Relaxed surfaces of Pt3Sn4Se4 (P1)

Miller indices refer to the conventional cell with roughly a = 6.3 Å, b = 24.9 Å, c = 6.3 Å, alpha = 92.7°, beta = 90.0°, gamma = 92.6°. A slab's termination, or an adsorbate's site, needn't be the most stable one. Unless it was free, the lattice is the bulk crystal's, which may come from another functional.

A (010) slab (12 Pt, 16 Se and 16 Sn atoms), relaxed in r2SCAN+rVV10:
44
Lattice="6.2699 0 0 -0.0102 6.306 0 0 0 36.6196" pbc="T T F"
Sn 4.939 1.811 7.168
Sn 1.802 4.734 7.169
Se 2.321 2.203 7.885
Se 5.456 4.341 7.885
Se 5.631 0.938 9.682
Se 2.49 5.606 9.683
Pt 1.71 1.675 10.379
Pt 4.841 4.867 10.379
Sn 4.076 2.479 11.175
Sn 0.938 4.062 11.176
Sn 0.962 0.93 12.797
Sn 4.09 5.611 12.797
Pt 4.845 1.706 13.59
Pt 1.704 4.836 13.591
Se 2.476 2.471 14.331
Se 5.607 4.073 14.33
Se 5.611 0.922 15.946
Se 2.469 5.622 15.947
Pt 1.712 1.687 16.684
Pt 4.843 4.854 16.684
Sn 4.094 2.458 17.489
Sn 0.956 4.083 17.488
Sn 0.961 0.93 19.096
Sn 4.089 5.611 19.095
Pt 4.848 1.701 19.9
Pt 1.707 4.84 19.9
Se 2.474 2.469 20.638
Se 5.606 4.075 20.638
Se 5.611 0.92 22.254
Se 2.469 5.624 22.254
Pt 1.708 1.683 22.994
Pt 4.839 4.859 22.994
Sn 4.094 2.458 23.788
Sn 0.955 4.083 23.787
Sn 0.941 0.909 25.409
Sn 4.07 5.632 25.408
Pt 4.844 1.715 26.206
Pt 1.703 4.828 26.205
Se 2.493 2.453 26.902
Se 5.624 4.092 26.904
Se 5.457 1.188 28.7
Se 2.314 5.355 28.698
Sn 1.804 1.58 29.415
Sn 4.931 4.963 29.415
